Relaxed structures from a DFT study of gaseous InI2; name: indium diiodide

They can include metastable forms and fragments. An ion may have rearranged or come apart. Learned potentials proposed many of the starting structures.

The neutral form of InI2 (2 I and 1 In atoms, doublet), relaxed in ωB97X-D3(BJ):
3
pbc="F F F"
In 0.364 0.742 0.3
I -2.111 0.111 1.001
I 1.747 -0.852 -1.301

The cation of InI2 (2 I and 1 In atoms, charge +1, singlet), relaxed in ωB97X-D3(BJ):
3
pbc="F F F"
In 0.001 0.002 0
I -2.03 0.64 1.32
I 2.029 -0.642 -1.32

The anion of InI2 (2 I and 1 In atoms, charge -1, singlet), relaxed in ωB97X-D3(BJ):
3
pbc="F F F"
In 0.484 1.084 0.376
I -2.062 -0.105 0.895
I 1.578 -0.978 -1.27
